Relaxed surfaces of Na2Si2O5 (P21/c)

Miller indices refer to the conventional cell with roughly a = 8.1 Å, b = 4.8 Å, c = 12.3 Å, beta = 104.0°. A slab's termination, or an adsorbate's site, needn't be the most stable one. Unless it was free, the lattice is the bulk crystal's, which may come from another functional.

A (001) slab (8 Na, 20 O and 8 Si atoms), relaxed in r2SCAN:
36
Lattice="4.8349 0 0 0 8.1093 0 0 0 26.0572" pbc="T T F"
Na 3.752 5.735 7.535
O 1.249 5.989 7.781
Na 1.174 3.703 7.961
O 3.716 3.594 8.321
O 1.175 0.163 9.229
Si 1.497 6.676 9.189
O 3.085 6.492 9.602
Si 3.396 3.068 9.781
O 1.817 2.609 9.875
O 4.232 1.764 10.31
Si 0.973 1.296 10.392
O 0.666 5.969 10.418
O 3.592 4.223 10.939
Si 3.922 5.832 10.852
O 1.295 0.829 11.873
O 3.658 6.494 12.259
Na 3.605 0.661 12.392
Na 1.317 6.7 12.667
Na 3.518 4.375 13.39
Na 1.23 2.305 13.665
O 1.177 4.581 13.799
O 3.54 2.137 14.184
O 1.243 6.852 15.118
Si 0.913 5.243 15.205
O 4.169 5.106 15.639
O 0.603 1.202 15.747
Si 3.862 1.669 15.665
O 3.018 0.357 16.182
Si 1.439 8.008 16.276
O 1.75 4.584 16.456
O 3.66 2.802 16.828
Si 3.338 4.399 16.868
O 1.119 7.481 17.736
Na 3.661 7.372 18.096
O 3.586 5.086 18.277
Na 1.083 5.34 18.522

A (110) slab (24 Na, 60 O and 24 Si atoms), relaxed in r2SCAN:
108
Lattice="9.4413 0 0 -2.5475 11.9878 0 0 0 26.5462" pbc="T T F"
O -1.831 9.394 7.483
Na 8.133 5.702 7.58
Na 6.848 11.392 7.833
O 4.471 0.849 7.928
O 5.503 3.524 7.908
O 2.791 6.779 8.166
O 8.273 3.317 8.5
O 2.572 9.529 8.467
Si 4.801 2.177 8.655
Na 4.597 5.584 8.724
O -0.475 7.303 8.742
Si -1.118 8.765 8.722
Na 3.618 11.651 8.751
Si 3.14 8.067 8.929
O 0.489 1.22 9.098
Si 6.739 3.541 9.075
O 4.684 8.127 9.402
O 0.014 9.889 9.358
Na 2.672 0.413 9.515
Si -0.031 2.643 9.528
Na 1.189 6.039 9.499
O 3.521 2.628 9.583
O 1.169 3.777 9.621
O 6.154 2.108 9.676
Si 1.565 9.873 9.743
O 5.421 10.714 9.73
O 6.663 4.958 9.774
O 7.226 8.698 10.019
Si 5.699 9.207 10.138
Si 2.625 3.704 10.409
O 2.031 8.34 10.455
O 3.334 5.096 10.609
O 2.09 11.085 10.581
Na 7.956 6.6 10.748
Na -2.506 11.962 10.95
O 8.651 2.638 10.991
Na 5.451 5.059 11.719
O 5.354 9.026 11.741
O 0.691 6.391 11.787
Na 4.094 11.14 11.784
O 2.259 3.106 11.894
O 1.992 0.425 12
Si 1.399 7.78 11.97
Si 7.978 2.232 12.426
O 6.418 2.76 12.424
O 0.387 8.985 12.422
O 8.143 0.68 12.738
Si 2.46 1.733 12.741
O 6.7 6.789 12.707
Na 1.299 11.201 12.679
Na 2.574 5.232 12.947
O 2.665 7.722 12.994
Si 6.133 8.253 12.962
O 4.055 1.622 13.144
O 7.328 9.313 13.402
Si 5.25 2.682 13.584
O 8.718 3.213 13.552
Na -0.632 5.704 13.599
O 4.683 4.146 13.839
Si -0.518 9.202 13.805
O 3.24 10.256 13.808
Na -1.904 11.723 13.867
O 1.555 1.95 14.125
O 4.965 8.175 14.123
Si 3.405 8.703 14.12
O -0.05 10.511 14.546
Si 0.543 3.156 14.576
O -0.317 7.829 14.652
O 6.029 1.91 14.805
O 1.251 4.544 14.759
Na 5.932 5.877 14.827
Na 4.741 11.783 14.762
O 2.732 8.297 15.555
Na 1.9 10.961 15.596
Na 3.428 4.335 15.799
O 8.049 5.839 15.937
O 6.745 11.838 15.965
O -0.089 2.595 16.091
Si -0.683 7.231 16.137
Si 5.685 1.728 16.408
O 4.157 2.238 16.527
O 5.962 0.222 16.816
Si 0.377 1.062 16.803
O 4.72 5.977 16.772
O 0.773 7.158 16.926
O 5.229 8.827 16.871
Na 0.753 4.896 17.047
O -1.579 8.308 16.963
Si 1.973 8.292 17.018
Na -0.73 10.522 17.031
O 6.699 2.809 17.144
O 1.928 1.046 17.188
O 1.453 9.716 17.448
Si 4.644 7.394 17.471
Si 8.243 2.868 17.617
Si 3.06 2.17 17.824
O 2.416 3.632 17.804
Na 6.787 5.352 17.822
Na 5.218 11.272 17.795
Si 6.582 8.758 17.891
O 3.111 7.619 18.046
O 8.811 1.406 18.079
O -0.85 4.156 18.381
O 5.88 7.411 18.639
O 6.912 10.086 18.618
Na 1.988 11.531 18.713
Na 3.25 5.234 18.966
O 3.773 1.541 19.063

A (11-1) slab (24 Na, 60 O and 24 Si atoms), relaxed in r2SCAN:
108
Lattice="9.4413 0 0 4.4179 12.1794 0 0 0 26.5057" pbc="T T F"
O 9.024 3.18 7.444
O 4.714 0.415 7.824
O 2.143 3.564 7.812
Na 3.972 7.377 7.828
O 6.697 2.249 7.992
Si 0.937 2.538 7.953
O 11.775 8.965 7.981
Na 4.206 10.388 8.068
Si 5.208 1.797 8.245
O 1.08 1.077 8.405
O 7.17 4.905 8.398
O 5.649 8.786 8.449
Si 7.74 3.471 8.467
Na 8.202 6.901 8.505
Na 10.808 11.161 8.525
O 3.773 5.459 8.936
O 4.31 2.835 9.008
Si 3.164 4.037 9.039
Si 10.938 8.406 9.227
O 10.317 6.949 9.327
O 9.683 9.49 9.449
Na 2.923 0.245 9.556
O 8.323 2.926 9.909
Si 6.231 8.86 9.926
Na 5.78 5.641 10.011
O 7.254 10.176 10.124
O 12.7 11.094 10.088
O 2.312 3.75 10.404
O 6.953 7.528 10.443
Na 9.466 0.778 10.555
O 11.936 8.556 10.587
Si 8.823 10.235 10.611
O 9.272 11.749 10.804
Na 2.547 6.23 10.912
O 5.009 9.208 11.029
Si 12.924 9.791 10.99
O 6.295 3.679 11.391
Na 8.957 7.009 11.402
O 2.036 1.281 11.502
Si 7.857 3.194 11.491
Si 2.448 2.784 11.745
O 8.695 4.505 11.986
O 9.035 9.338 11.965
Na 11.214 12.087 11.986
O 4.556 5.516 12.219
O 8.104 1.855 12.307
O 3.993 2.86 12.282
Si 5.109 4.057 12.485
Na 5.79 7.5 12.569
O 12.566 10.197 12.555
Na 3.892 0.419 12.783
O 10.617 6.133 12.768
O 1.497 3.447 12.892
Si 9.939 4.742 13.039
Si 8.409 9.234 13.466
O 7.41 10.528 13.613
Na 0.598 1.377 13.723
O 7.731 7.842 13.737
Na 3.117 6.475 13.937
O 5.782 3.779 13.951
Si 3.798 9.919 14.021
O 4.914 11.116 14.224
O 10.245 12.121 14.199
O 4.351 8.459 14.287
Na 7.134 1.889 14.519
O 9.314 4.638 14.541
O 9.654 9.471 14.52
Si 6.459 11.192 14.761
O 2.453 0.515 15.004
Si 10.492 10.782 15.015
Na 9.391 6.967 15.103
O 12.054 10.296 15.115
Si 5.424 4.184 15.515
O 3.898 4.767 15.476
Na 6.36 7.745 15.594
O 9.077 2.226 15.701
Si 9.525 3.741 15.895
O 6.413 5.42 15.919
Na 4.465 1.018 15.951
O 11.395 6.448 16.063
O 6.595 10.226 16.101
O 5.648 2.882 16.418
O 1.653 3.8 16.381
Na 3.127 8.334 16.495
Si 2.676 5.116 16.58
O 10.026 11.05 16.597
Na 1.566 1.551 16.949
O 8.666 4.486 17.057
O 8.032 7.027 17.178
Si 7.41 5.57 17.279
Si 5.743 9.938 17.467
O 4.597 11.141 17.497
O 5.135 8.516 17.57
Na 7.54 2.815 17.981
Na 10.147 7.075 18
Si 10.608 10.505 18.039
O 3.409 0.719 18.101
O 3.258 5.189 18.057
O 11.179 9.07 18.107
Si 8.722 -0.001 18.26
Na 4.702 3.587 18.438
O 6.573 5.011 18.525
O 11.652 11.726 18.513
Si 7.97 11.437 18.552
O 9.216 1.381 18.682
Na 4.935 6.598 18.678
O 6.764 10.411 18.694
O 9.325 10.796 19.061

A (100) slab (32 Na, 80 O and 32 Si atoms), relaxed in r2SCAN with the first 72 atoms held:
144
Lattice="9.6698 0 0 0 12.2554 0 0 0 30.5566" pbc="T T F"
Na 3.642 0.456 12.172
Na 8.477 0.456 12.172
Na 3.61 6.583 12.172
Na 8.445 6.583 12.172
O 1.123 0.992 12.252
O 5.958 0.992 12.252
O 1.294 7.12 12.252
O 6.129 7.12 12.252
Si 1.436 2.544 12.352
Si 6.27 2.544 12.352
Si 0.982 8.672 12.352
Si 5.817 8.672 12.352
O 3.023 2.755 12.738
O 7.857 2.755 12.738
O 4.23 8.883 12.738
O 9.065 8.883 12.738
O 0.605 3.373 13.501
O 5.44 3.373 13.501
O 1.812 9.501 13.501
O 6.647 9.501 13.501
Si 3.853 3.583 13.887
Si 8.688 3.583 13.887
Si 3.399 9.711 13.887
Si 8.234 9.711 13.887
O 3.54 5.136 13.987
O 8.375 5.136 13.987
O 3.712 11.263 13.987
O 8.547 11.263 13.987
Na 1.225 5.672 14.067
Na 6.06 5.672 14.067
Na 1.193 11.8 14.067
Na 6.028 11.8 14.067
O 3.606 2.742 15.278
O 8.44 2.742 15.278
O 3.647 8.87 15.278
O 8.482 8.87 15.278
Na 3.749 0.375 15.976
Na 8.584 0.375 15.976
Na 3.504 6.503 15.976
Na 8.338 6.503 15.976
O 1.237 0.025 16.311
O 6.072 0.025 16.311
O 1.18 6.153 16.311
O 6.015 6.153 16.311
Si 3.296 3.155 16.84
Si 8.131 3.155 16.84
Si 3.956 9.283 16.84
Si 8.791 9.283 16.84
O 1.708 3.565 16.926
O 6.543 3.565 16.926
O 0.71 9.693 16.926
O 5.545 9.693 16.926
O 4.125 4.525 17.182
O 8.96 4.525 17.182
O 3.127 10.652 17.182
O 7.962 10.652 17.182
Si 0.879 4.935 17.268
Si 5.714 4.935 17.268
Si 1.539 11.063 17.268
Si 6.373 11.063 17.268
O 3.597 1.937 17.797
O 8.432 1.937 17.797
O 3.655 8.065 17.797
O 8.49 8.065 17.797
Na 1.086 1.587 18.132
Na 5.921 1.587 18.132
Na 1.331 7.715 18.132
Na 6.166 7.715 18.132
O 1.188 5.348 18.829
O 6.023 5.348 18.829
O 1.229 11.476 18.829
O 6.064 11.476 18.829
O 8.515 0.769 7.342
O 8.408 6.897 7.342
Na 8.198 4.733 7.699
Na 8.724 10.861 7.699
Na 3.521 4.688 8.113
Na 3.731 10.816 8.113
O 1.337 4.335 8.518
O 5.958 4.406 8.505
O 1.294 10.534 8.505
O 5.915 10.463 8.518
Si 8.154 1.261 8.772
Si 8.768 7.389 8.772
O 6.524 1.736 8.922
O 0.728 7.863 8.922
O 1.669 1.695 9.028
O 5.583 7.822 9.028
O 4.128 2.722 9.188
O 8.912 2.742 9.156
O 3.124 8.85 9.188
O 8.01 8.87 9.156
Si 0.793 3.131 9.347
Si 5.797 3.097 9.345
Si 1.456 9.225 9.345
Si 6.459 9.259 9.347
Si 3.189 1.481 9.372
Si 4.064 7.609 9.372
O 3.67 0.117 9.899
O 3.582 6.245 9.899
O 8.364 0.229 9.991
O 8.558 6.357 9.991
Na 6.413 5.822 10.206
Na 1.165 5.912 10.194
Na 0.84 11.95 10.206
Na 6.087 12.04 10.194
O 1.168 3.358 10.954
O 5.987 3.382 10.961
O 1.265 9.51 10.961
O 6.085 9.485 10.954
Na 8.483 2.511 19.998
O 5.969 2.91 20.027
Na 8.439 8.639 19.998
O 1.283 9.038 20.027
Na 3.744 2.21 20.114
O 1.214 2.956 20.112
Na 3.508 8.337 20.114
O 6.039 9.084 20.112
Si 1.574 4.497 20.195
Si 6.211 4.452 20.196
Si 1.041 10.579 20.196
Si 5.678 10.625 20.195
O 7.877 4.631 20.54
O 9.045 10.759 20.54
O 3.105 4.82 20.57
O 4.148 10.948 20.57
Si 8.786 5.747 21.202
Si 8.136 11.875 21.202
O 0.618 5.29 21.344
O 6.634 11.418 21.344
O 5.527 5.25 21.415
O 1.725 11.378 21.415
O 8.695 0.978 21.639
O 8.227 7.105 21.639
Na 1.277 1.447 21.855
Si 3.912 5.415 21.94
Na 5.975 7.574 21.855
Si 3.34 11.542 21.94
O 3.501 0.882 22.021
O 3.751 7.009 22.021
O 3.649 4.453 23.151
O 3.604 10.58 23.151
Na 4.407 2.441 23.252
Na 2.845 8.568 23.252

A (10-1) slab (16 Na, 40 O and 16 Si atoms), relaxed in r2SCAN:
72
Lattice="4.8349 0 0 0 12.9559 0 0 0 29.5324" pbc="T T F"
Na 1.365 10.433 7.392
O 3.742 9.946 7.543
O 1.187 4.34 7.557
Na 1.296 6.565 7.694
O 3.587 7.135 7.941
Si 3.942 8.61 8.402
Si 1.596 3.26 8.54
O 3.047 2.615 8.671
O 0.747 8.547 8.852
O 0.643 2.613 9.645
O 1.397 10.918 9.805
Na 3.825 11.335 9.751
O 3.16 8.876 9.878
Si 1.598 9.354 10.007
Si 3.88 2.505 10.108
Na 3.521 6.283 10.284
O 3.691 0.976 10.619
O 1.264 6.276 11.029
O 3.511 3.678 11.095
O 1.123 8.92 11.522
Na 1.212 4.17 11.681
Si 3.358 0.31 12.097
Si 0.915 7.392 12.092
O 3.662 11.722 12.104
Na 1.147 11.227 12.188
O 1.769 0.606 12.401
O 4.166 7.286 12.523
O 4.183 1.184 13.208
Si 0.936 1.439 13.542
O 1.746 7.33 13.513
O 1.212 2.994 13.584
Na 3.525 3.472 13.551
Si 3.336 7.252 13.93
Na 3.677 10.636 14.174
O 3.579 5.734 14.524
O 1.168 11.056 14.576
O 1.256 0.783 15.008
O 3.667 8.417 14.957
Na 1.158 8.837 15.358
Si 1.498 12.221 15.602
O 3.623 3.523 15.948
Na 1.31 3.045 15.981
Si 3.899 5.078 15.99
O 3.089 12.143 16.02
O 0.652 5.334 16.324
O 0.669 12.187 17.01
O 3.065 5.911 17.131
Na 3.688 8.246 17.344
Si 1.477 6.207 17.435
O 1.173 7.751 17.428
Si 3.92 12.081 17.441
Na 3.623 2.347 17.852
O 3.712 10.553 18.011
O 1.324 2.839 18.438
O 3.571 0.241 18.503
O 1.144 5.541 18.914
Na 1.314 0.234 19.249
Si 0.955 4.012 19.425
Si 3.237 10.119 19.525
O 3.437 8.555 19.727
O 1.675 10.597 19.655
Na 1.009 8.138 19.782
O 4.192 3.904 19.888
O 4.088 10.926 20.681
O 1.788 3.902 20.862
Si 3.239 3.257 20.993
Si 0.893 10.863 21.13
O 1.248 12.338 21.592
Na 3.539 12.907 21.839
O 3.648 2.177 21.975
O 1.093 9.527 21.99
Na 3.47 9.04 22.141

A (310) slab (40 Na, 100 O and 40 Si atoms), relaxed in r2SCAN with the first 66 atoms held:
180
Lattice="12.2554 0 0 1.9625 16.5014 0 0 0 26.3668" pbc="T T F"
O 11.476 5.892 11.037
O 4.525 2.561 11.104
O 5.348 5.928 11.056
Na 2.418 8.598 11.127
Na 8.546 8.627 11.142
O 5.335 11.901 11.407
Si 9.283 2.547 11.485
O 10.652 3.438 11.58
Na 7.715 5.469 11.601
Na 1.587 5.685 11.718
Si 3.155 3.126 11.8
Si 5.546 13.481 11.824
O 13.226 13.652 11.804
O 7.098 13.803 11.885
Si 4.507 10.624 12.021
Si 11.674 13.879 12.041
O 9.082 10.7 12.176
Si 10.634 11.022 12.237
Na 0.375 2.317 12.343
Si 11.063 4.875 12.262
O 2.955 10.851 12.258
Na 6.503 2.532 12.46
O 3.565 4.564 12.482
Si 4.935 5.455 12.576
O 10.845 12.602 12.654
Na 7.635 15.877 12.919
Na 13.762 15.905 12.935
O 2.742 2.11 13.025
O 8.87 2.074 13.005
O 9.693 5.441 12.957
O 8.065 7.517 13.093
O 1.937 7.568 13.12
O 11.463 15.09 13.137
O 12.281 4.684 13.247
O 4.717 13.663 13.23
O 6.153 4.734 13.274
O 11.476 10.142 13.342
O 4.525 6.811 13.409
O 5.348 10.178 13.362
Na 2.418 12.848 13.432
Na 8.546 12.876 13.448
O 5.335 16.151 13.712
Si 9.283 6.796 13.79
O 10.652 7.688 13.885
Na 7.715 9.719 13.907
Na 1.587 9.935 14.023
Si 3.583 1.229 14.13
O 11.263 1.401 14.109
Si 3.155 7.376 14.105
O 5.136 1.551 14.191
Si 9.711 1.628 14.346
Si 4.507 14.874 14.326
O 9.082 14.95 14.481
Si 10.634 15.272 14.543
Na 12.631 6.567 14.649
Si 11.063 9.125 14.567
O 2.955 15.101 14.563
Na 6.503 6.782 14.766
O 3.565 8.814 14.787
Si 4.935 9.705 14.882
O 8.883 0.35 14.96
Na 5.672 3.625 15.225
Na 11.8 3.653 15.24
O 8.87 6.323 15.311
O 2.742 6.36 15.33
O 9.693 9.691 15.263
O 11.62 2.733 6.366
Na 12.349 4.734 7.059
O 5.279 12.804 7.092
Si 10.648 2.256 7.461
Na 6.607 10.804 7.566
O 9.156 2.602 7.694
Na 3.452 11.627 7.689
Na 1.364 1.42 7.786
O 1.853 3.85 7.922
Si 6.266 13.484 8.065
O 4.673 9.953 8.3
O 11.299 13.334 8.32
O 11.506 6.33 8.422
O 11.377 10.613 8.366
Si 12.147 12.02 8.43
O 9.927 15.571 8.527
O 11.397 1.415 8.622
Na 7.495 7.339 8.645
O 13.675 12.151 8.626
O 6.093 14.979 8.62
O 3.798 2.221 8.717
Na 1.347 7.185 8.656
O 7.498 12.734 8.655
O 3.534 15.761 8.716
Na 7.79 1.242 8.891
Si 2.995 3.658 8.958
Na 8.673 4.294 8.968
O 4.17 4.818 9.008
O 5.173 7.437 9.051
Si 11.084 14.779 9.171
O 12.519 15.569 9.303
Si 5.362 9.095 9.432
O 6.972 9.331 9.512
O 13.233 9.206 9.646
Si 4.81 15.514 9.572
Si 10.684 6.654 9.737
Si 11.724 9.592 9.702
Si 4.31 6.252 9.81
O 9.103 6.334 9.799
Na 8.176 14.977 9.771
O 5.956 0.754 9.91
Si 4.535 1.389 9.945
Si 10.991 0.527 9.963
O 10.686 8.373 9.974
Na 2.164 14.488 9.954
O 2.853 6.7 10.196
O 3.432 0.27 10.418
O 2.201 3.454 10.538
Na 7.577 11.49 10.524
O 9.63 1.218 10.579
O 10.793 14.242 10.707
O 4.651 14.282 10.683
O 11.472 10.786 10.848
Na 1.541 11.494 10.79
O 8.058 3.314 10.856
O 4.693 9.389 10.935
O 12.134 0.417 11.026
O 2.084 11.835 15.341
O 9.525 2.863 15.432
O 2.746 1.466 15.519
O 6.16 8.937 15.511
Na 0.421 0.758 15.576
O 5.388 14.511 15.66
O 11.53 14.471 15.684
Na 6.641 0.762 15.843
O 12.017 8.798 15.829
O 4.587 11.033 15.788
O 10.786 11.981 15.949
O 11.365 5.551 16.171
O 3.532 3.879 16.393
Si 9.683 10.862 16.422
Si 3.227 11.725 16.404
Na 1.761 14.265 16.413
O 8.262 11.498 16.457
Si 3.534 5.597 16.63
O 5.115 5.918 16.567
Si 9.908 5.999 16.556
Na 8.005 13.776 16.596
Si 2.494 2.659 16.665
O 0.985 3.045 16.721
Si 11.371 13.239 16.795
O 7.246 2.921 16.855
Si 8.856 3.156 16.935
O 3.661 13.184 17.064
Si 5.097 13.974 17.195
O 9.045 4.814 17.316
O 10.048 7.434 17.359
Na 5.545 7.958 17.399
Si 11.223 8.594 17.409
Na 6.428 11.01 17.476
O 10.42 10.031 17.65
O 0.543 0.1 17.741
Na 6.723 4.913 17.722
Na 0.615 5.066 17.711
O 2.821 10.837 17.745
O 12.647 12.992 17.651
O 10.088 13.774 17.746
O 8.682 16.019 17.712
O 6.254 13.182 17.84
Si 2.071 0.232 17.937
O 2.712 5.922 17.945
O 2.841 1.639 18.001
O 4.881 15.419 18.047
O 9.545 2.299 18.067
Si 9.914 15.269 18.302
O 12.365 8.401 18.445
Na 12.853 10.831 18.581
Na 10.766 0.624 18.677
O 5.062 9.65 18.673
Na 7.611 1.448 18.801
Si 3.57 9.996 18.906
Na 1.869 7.518 19.308
O 10.902 15.949 19.275
O 2.598 9.518 20.001

A (21-2) slab (32 Na, 80 O and 32 Si atoms), relaxed in r2SCAN with the first 54 atoms held:
144
Lattice="12.6201 0 0 3.3051 12.5272 0 0 0 26.67" pbc="T T F"
O 2.497 3.568 11.406
O 10.491 9.823 11.381
Na 8.522 2.051 11.491
Na 3.839 8.321 11.51
Na 7.117 7.972 11.553
Na 11.587 1.758 11.702
Si 6.394 4.215 11.718
Si 3.423 4.889 11.726
O 7.085 10.363 11.739
Na 2.539 1.174 12.019
O 10.346 5.096 11.982
Si 14.009 10.571 11.995
Si 11.038 11.244 12.003
Na 5.605 0.881 12.23
Na 13.592 7.139 12.211
Na 10.314 7.487 12.168
O 6.941 5.636 12.34
O 14.935 11.891 12.315
O 14.552 9.215 12.614
O 12.519 10.894 12.618
O 4.924 11.561 12.591
O 6.458 2.986 12.719
Si 5.985 10.37 12.96
O 5.347 8.937 13.127
O 9.961 2.685 13.162
O 10.095 11.562 13.315
Si 3.589 12.197 13.308
Si 10.137 4.24 13.362
O 3.632 4.875 13.355
O 0.461 1.225 13.508
O 8.379 7.5 13.543
Si 7.742 6.066 13.71
O 3.964 0.924 13.951
O 8.803 4.876 14.079
O 13.828 5.543 14.052
O 11.795 7.222 14.056
O 6.786 10.801 14.33
Na 4.817 3.028 14.44
O 11.412 4.545 14.355
Na 3.413 8.95 14.502
Na 12.755 9.298 14.459
Na 7.882 2.736 14.651
Si 2.689 5.193 14.667
Si 12.338 5.866 14.675
O 3.38 11.341 14.688
O 6.642 6.073 14.931
Si 10.304 11.548 14.944
Na 11.455 2.151 14.968
Si 7.333 12.222 14.952
Na 6.609 8.465 15.117
Na 1.9 1.859 15.179
Na 9.887 8.116 15.16
O 7.925 0.342 15.264
O 3.236 6.614 15.289
Na 4.602 6.644 7.054
O 2.864 2.85 7.335
O 2.572 5.709 7.271
O 5.408 8.696 7.526
Si 2.38 4.248 7.753
O 8.293 3.905 8.037
O 13.576 9.663 8.11
O 11.889 11.863 8.099
O 5.973 5.208 8.167
Na 10.24 0.847 8.334
O 15.169 11.876 8.436
Si 12.195 10.408 8.474
Si 6.689 3.879 8.558
O 6.09 2.436 8.66
Na 10.697 7.079 8.713
Na 6.99 7.169 8.683
Na 1.284 0.108 8.803
O 10.97 9.442 8.865
Na 6.734 0.324 9.016
Na 4.007 1.927 9.005
Si 5.134 9.221 8.984
Si 14.822 10.463 8.993
O 1.433 4.269 9.083
Na 14.361 6.711 9.253
O 3.447 9.476 9.285
O 5.89 10.725 9.337
Si 9.107 3.788 9.426
O 10.257 4.963 9.479
O 8.616 10.627 9.602
O 9.773 2.433 9.832
O 9.077 8.004 10.013
Si 9.68 9.461 9.993
O 5.572 8.201 10.113
O 1.052 1.762 10.23
O 7.504 4.044 10.327
Si 7.173 11.157 10.283
Si 1.197 3.31 10.406
O 13.818 10.533 10.354
O 3.988 0.204 10.458
O 12.08 6.554 10.491
Si 11.375 5.153 10.713
O 12.406 3.926 10.998
O 10.932 12.489 11.047
O 4.91 4.469 11.111
O 2.804 6.235 11.188
O 10.923 10.202 15.482
O 2.795 3.948 15.623
O 8.816 11.968 15.559
O 13.94 12.511 15.672
Si 14.972 11.283 15.957
O 6.434 3.705 16.212
O 14.267 9.883 16.179
Si 9.224 0.599 16.264
O 12.529 5.904 16.316
O 6.223 12.393 16.343
O 9.369 2.147 16.44
Si 6.553 5.28 16.387
O 8.155 8.236 16.557
Si 4.047 6.976 16.677
O 4.65 8.432 16.657
O 0.649 1.477 16.838
O 5.11 5.81 17.068
Si 1.315 0.121 17.244
O 3.47 11.474 17.191
O 7.837 5.712 17.333
O 10.279 6.961 17.385
Na 11.986 9.726 17.417
O 12.294 12.168 17.587
Na 6.414 1.982 17.665
Na 3.688 3.585 17.654
Si 11.525 5.974 17.677
Si 8.593 7.216 17.686
O 2.757 6.995 17.805
Na 9.137 3.802 17.867
O 4.332 1.473 18.01
Na 6.737 9.268 17.988
Na 3.03 9.358 17.957
Si 3.733 0.031 18.112
O 11.178 4.561 18.234
Si 14.152 6.028 18.196
Na 12.802 3.062 18.336
O 7.754 11.229 18.503
O 2.129 0.004 18.633
O 1.838 4.574 18.571
O 12.771 6.774 18.56
Si 11.347 12.189 18.917
O 8.319 7.741 19.144
O 7.558 1.059 19.335
O 11.155 10.727 19.399
Na 9.124 9.793 19.616

A (010) slab (24 Na, 60 O and 24 Si atoms), relaxed in r2SCAN:
108
Lattice="8.1093 0 0 -2.9659 11.8911 0 0 0 28.1145" pbc="T T F"
Na 4.941 6.657 7.555
O 3.587 2.689 7.699
O 5.339 9.083 7.77
Na 3.102 0.638 8.128
Na 1.091 6.141 8.073
Na 4.361 11.065 8.133
O -0.886 7.198 8.269
O 3.31 5.385 8.395
O 1.239 3.802 8.49
Si 2.954 3.835 8.536
Si -1.47 8.65 8.537
O -0.268 9.854 8.51
O 2.064 11.125 8.55
O 0.573 1.13 8.739
O 6.845 3.203 8.746
O 2.013 8.382 8.654
Si 0.251 2.637 8.948
Si 1.284 9.833 8.887
O 3.093 3.461 10.21
Si 2.252 7.904 10.212
O -1.784 8.682 10.21
Si 6.359 3.438 10.288
Na -0.767 6.612 10.524
Na 1.146 0.024 10.573
O 1.516 6.606 10.641
O 3.812 7.968 10.639
O 4.445 10.612 10.629
Na 2.585 11.877 10.588
O 3.23 0.733 10.653
O 5.383 2.224 10.726
Na 3.757 5.562 10.713
O 5.973 4.868 10.77
O 1.473 9.372 10.756
O -0.182 2.899 10.863
Si 4.944 9.143 10.912
Si 3.748 2.19 10.955
Si 1.33 9.749 12.435
Si 0.169 2.6 12.509
O 5.31 9.059 12.528
O 3.571 2.488 12.579
O 0.607 1.097 12.761
Na 1.298 6.167 12.821
O -0.271 9.767 12.798
O 2.009 11.127 12.768
Na 5.747 5.369 12.92
Na 2.895 0.335 13.035
O 1.272 3.72 12.968
O 3.478 5.173 13.024
O -0.907 7.145 12.973
Na 4.311 11.175 12.96
O 2.059 8.48 13.157
Si -1.395 8.623 13.246
O 6.881 3.037 13.261
Si 2.881 3.752 13.34
Si 2.262 8.14 14.774
Si 6.539 3.268 14.868
O -1.738 8.854 14.853
O 3.084 3.411 14.957
O 6.05 4.746 15.141
O 1.666 6.719 15.091
O 3.871 8.171 15.146
Na 2.249 11.556 15.079
Na 0.833 0.716 15.155
Na -0.604 6.522 15.195
O 3.135 0.764 15.346
O 5.415 2.125 15.317
Na 3.846 5.725 15.293
O 4.537 10.794 15.354
O 1.573 9.403 15.536
O -0.167 2.832 15.587
Si 4.974 9.291 15.605
Si 3.814 2.142 15.679
Si 0.2 2.748 17.202
Si 1.395 9.701 17.16
O -0.829 7.023 17.345
O 5.325 8.992 17.251
O 3.671 2.519 17.358
Na 1.386 6.329 17.402
O -0.24 9.668 17.389
Na 2.558 0.014 17.527
O 0.698 1.279 17.486
O 1.331 3.923 17.475
O 3.628 5.285 17.473
O 1.914 11.159 17.462
Na 3.998 11.867 17.542
Na 5.911 5.279 17.59
Si -1.215 8.453 17.826
O 6.928 3.209 17.904
Si 2.891 3.988 17.902
O 2.05 8.431 17.905
Si 3.859 2.058 19.228
Si 4.893 9.254 19.166
O -1.701 8.688 19.368
O 4.57 10.761 19.376
O 3.13 3.509 19.461
O 3.079 0.767 19.565
O 5.412 2.037 19.604
Si 6.614 3.241 19.577
Si 2.189 8.057 19.579
O 3.905 8.089 19.624
O 1.834 6.506 19.72
O 6.03 4.693 19.845
Na 0.783 0.826 19.982
Na 4.053 5.75 20.041
Na 2.042 11.253 19.986
O -0.195 2.808 20.345
O 1.557 9.202 20.416
Na 0.203 5.235 20.559
